Relaxed crystal structures

SrLaMgTaO6 (Pc), relaxed in r2SCAN:
{"group": "Pc", "cell": {"a": 5.629, "b": 5.666, "c": 9.751, "beta": 125.24}, "sites": [["Sr", "2a", 0, 0.2248, 0], ["La", "2a", 0.4856, 0.2854, 0.4982], ["Mg", "2a", 0.2448, 0.248, 0.7501], ["Ta", "2a", 0.7448, 0.247, 0.2497], ["O", "2a", 0.0004, 0.4804, 0.7882], ["O", "2a", 0.068, 0.0427, 0.2914], ["O", "2a", 0.4407, 0.4652, 0.2169], ["O", "2a", 0.5013, 0.0345, 0.7092], ["O", "2a", 0.5651, 0.2691, 0.0067], ["O", "2a", 0.9074, 0.2355, 0.4943]]}

LaTaON2 (Pna21), relaxed in r2SCAN:
{"group": "Pna2_1", "cell": {"a": 5.692, "b": 5.707, "c": 8.197}, "sites": [["La", "4a", 0.0226, 0.0002, 0], ["Ta", "4a", 0.0054, 0.4861, 0.2445], ["O", "4a", 0.2086, 0.7855, 0.298], ["N", "4a", 0.0103, 0.4327, 0.5116], ["N", "4a", 0.2164, 0.7838, 0.727]]}

HfTaN3 (Pnma), relaxed in r2SCAN:
{"group": "Pnma", "cell": {"a": 8.274, "b": 3.084, "c": 8.205}, "sites": [["Ta", "4c", 0.4867, 0.25, 0.1837], ["Hf", "4c", 0.6902, 0.75, 0.5009], ["N", "4c", 0.612, 0.75, 0.0592], ["N", "4c", 0.7386, 0.25, 0.3034], ["N", "4c", 0.4592, 0.75, 0.3656]]}

HfTaN3 (R-3), relaxed in r2SCAN:
{"group": "R-3", "cell": {"a": 5.36, "c": 14.516}, "sites": [["Hf", "6c", 0, 0, 0.3577], ["Ta", "6c", 0, 0, 0.1423], ["N", "18f", 0.3126, 0.0183, 0.2489]]}

Ta4Si3N8 (P63/mmc), relaxed in r2SCAN:
{"group": "P6_3/mmc", "cell": {"a": 5.705, "c": 10.135}, "sites": [["Si", "6g", 0.5, 0, 0], ["Ta", "2c", "1/3", "2/3", 0.25], ["Ta", "6h", 0.8382, 0.6764, 0.25], ["N", "4f", "1/3", "2/3", 0.6003], ["N", "12k", 0.1772, 0.3544, 0.107]]}

Mg2Ta2Mo3N8 (Cmcm), relaxed in r2SCAN:
{"group": "Cmcm", "cell": {"a": 5.801, "b": 10.226, "c": 10.427}, "sites": [["Mg", "8d", 0.25, 0.25, 0], ["Ta", "4b", 0, 0.5, 0], ["Ta", "4c", 0, 0.3339, 0.25], ["Mo", "4c", 0, 0.8383, 0.25], ["Mo", "8g", 0.2444, 0.086, 0.25], ["N", "8f", 0, 0.3343, 0.6232], ["N", "8f", 0, 0.1704, 0.1289], ["N", "16h", 0.2456, 0.4195, 0.1245]]}

TiTaN3 (R-3), relaxed in r2SCAN:
{"group": "R-3", "cell": {"a": 5.195, "c": 14.142}, "sites": [["Ti", "6c", 0, 0, 0.3554], ["Ta", "6c", 0, 0, 0.1417], ["N", "18f", 0.3076, -0.0009, 0.2504]]}

ScTa3N6 (Ia-3), relaxed in r2SCAN:
{"group": "Ia-3", "cell": {"a": 9.787}, "sites": [["Sc", "8b", 0.25, 0.25, 0.25], ["Ta", "24d", 0.9674, 0, 0.25], ["N", "48e", 0.3996, 0.1485, 0.3799]]}

Th2HfTaON5 (Pc), relaxed in r2SCAN:
{"group": "Pc", "cell": {"a": 5.731, "b": 5.815, "c": 9.977, "beta": 125.52}, "sites": [["Th", "2a", 0.007, 0.217, 0], ["Th", "2a", 0.4687, 0.2958, 0.4998], ["Hf", "2a", 0.23, 0.2447, 0.7434], ["Ta", "2a", 0.7426, 0.2469, 0.2605], ["N", "2a", -0.0002, 0.4603, 0.8009], ["N", "2a", 0.0795, 0.0501, 0.2995], ["N", "2a", 0.3976, 0.4593, 0.1827], ["N", "2a", 0.4684, 0.0306, 0.6805], ["O", "2a", 0.5981, 0.2863, -0.0066], ["N", "2a", 0.8758, 0.2216, 0.4891]]}

ThTaN3 (Cmcm), relaxed in r2SCAN:
{"group": "Cmcm", "cell": {"a": 3.221, "b": 10.538, "c": 7.663}, "sites": [["Th", "4c", 0, 0.2624, 0.25], ["Ta", "4a", 0, 0, 0], ["N", "4c", 0, 0.9285, 0.25], ["N", "8f", 0, 0.6285, 0.0551]]}

ThTaN3 (R3c), relaxed in r2SCAN:
{"group": "R3c", "cell": {"a": 5.725, "c": 14.019}, "sites": [["Th", "6a", 0, 0, 0], ["Ta", "6a", 0, 0, 0.2403], ["N", "18b", 0.4217, 0.0087, 0.9735]]}

ThTaN3 (Pmn21), relaxed in PBEsol:
{"group": "Pmn2_1", "cell": {"a": 7.986, "b": 5.717, "c": 5.649}, "sites": [["Th", "2a", 0, 0.2038, 0], ["Th", "2a", 0, 0.7095, 0.4894], ["Ta", "4b", 0.2487, 0.7461, -0.001], ["N", "2a", 0, 0.2743, 0.577], ["N", "2a", 0, 0.7777, 0.8962], ["N", "4b", 0.2019, 0.951, 0.2838], ["N", "4b", 0.2038, 0.4489, 0.1878]]}

ThTaN3 (Pnma), relaxed in PBEsol:
{"group": "Pnma", "cell": {"a": 14.722, "b": 3.825, "c": 5.644}, "sites": [["Th", "4c", 0.1836, 0.25, 0.0845], ["Ta", "4c", 0.4155, 0.25, 0.0318], ["N", "4c", 0.0578, 0.25, 0.4077], ["N", "4c", 0.3078, 0.25, 0.8216], ["N", "4c", 0.3479, 0.25, 0.316]]}
